Relaxed structures: Fm-3m LiI(100) on Pm-3m BaSnO3(100)

1 cell of LiI(100) on 1 of BaSnO3(100), with [01-1] along [010]; the film is strained by −2.3% and −2.3% in the plane and +1.8% along its normal. The learned potential PET-MAD placed the film on the substrate, for up to three pairs of terminations. DFT then relaxed up to 6 Å on each side of the interface, with the rest of the substrate held and the rest of the film rigid, and the same atoms of each slab alone.

The interface (5 Ba, 7 I, 7 Li, 15 O and 5 Sn atoms), relaxed in r2SCAN+rVV10:
39
Lattice="4.1233 0 0 0 4.1233 0 0 0 53.76" pbc="T T F"
O 2.059 2.06 7.019
Ba 0.001 4.122 7.144
O 0 2.06 9.08
Sn 2.061 2.059 9.059
O 2.062 4.122 9.08
O 2.061 2.062 11.129
Ba 4.121 4.12 11.158
O 2.062 0 13.193
O 0 2.062 13.193
Sn 2.062 2.062 13.193
Ba 0 0 15.254
O 2.062 2.062 15.254
O 2.062 0 17.316
O 0 2.062 17.316
Sn 2.062 2.062 17.316
Ba 0 0 19.377
O 2.062 2.062 19.377
O 2.066 0 21.434
O 0 2.058 21.434
Sn 2.062 2.062 21.436
O 2.056 2.067 23.497
Ba 0.001 4.122 23.477
O 0.001 1.978 25.547
O 2.145 4.123 25.547
Sn 2.049 2.075 25.561
Li 3.916 0.208 26.815
I 2.09 2.035 28.393
I 4.117 4.118 31.602
Li 2.054 2.058 31.825
I 2.057 2.057 34.687
Li 4.118 4.118 34.687
Li 2.057 2.057 37.728
I 4.118 4.118 37.728
I 2.057 2.057 40.768
Li 4.118 4.118 40.768
I 4.111 4.114 43.725
Li 2.052 2.057 43.903
Li 0.005 4.119 46.54
I 2.068 2.054 46.839

The strained slab of Fm-3m LiI(100) alone (7 I and 7 Li atoms), relaxed in r2SCAN+rVV10:
14
Lattice="4.1233 0 0 0 4.1233 0 0 0 32" pbc="T T F"
I 2.061 2.06 6.88
Li 4.12 0.002 7.197
Li 2.054 2.065 9.818
I 4.117 0.003 10.003
Li 4.115 0.005 12.967
I 2.054 2.067 12.967
I 4.115 0.005 16.008
Li 2.054 2.067 16.008
Li 4.115 0.005 19.048
I 2.054 2.067 19.048
I 4.108 0 22.005
Li 2.049 2.067 22.184
Li 0.002 0.005 24.82
I 2.065 2.063 25.119

The interface (5 Ba, 7 I, 7 Li, 15 O and 5 Sn atoms), relaxed in r2SCAN+rVV10:
39
Lattice="4.1233 0 0 0 4.1233 0 0 0 53.76" pbc="T T F"
Sn 2.06 2.06 7.02
O 4.122 2.059 7.002
O 2.064 4.122 7.001
O 2.062 2.061 9.046
Ba 4.122 4.12 8.993
O 0.001 2.061 11.102
Sn 2.062 2.06 11.108
O 2.064 4.122 11.103
Ba 0 0 13.163
O 2.062 2.062 13.163
O 2.062 0 15.224
O 0 2.062 15.224
Sn 2.062 2.062 15.224
Ba 0 0 17.286
O 2.062 2.062 17.286
O 2.062 0 19.348
O 0 2.062 19.348
Sn 2.062 2.062 19.348
Ba 0.001 0 21.376
O 2.062 2.061 21.406
O 2.061 0 23.433
O 0.001 2.064 23.433
Sn 2.063 2.062 23.479
Ba 0 0.003 25.328
O 2.067 2.057 25.546
Li 2.062 2.065 27.513
I 0.07 4.024 28.587
I 2.143 1.949 31.661
Li 0.083 4.01 31.815
Li 2.145 1.949 34.712
I 0.083 4.011 34.712
I 2.145 1.949 37.752
Li 0.083 4.011 37.752
Li 2.145 1.949 40.792
I 0.083 4.011 40.792
I 2.137 1.945 43.749
Li 0.079 4.011 43.928
Li 2.155 1.95 46.564
I 0.095 4.008 46.864
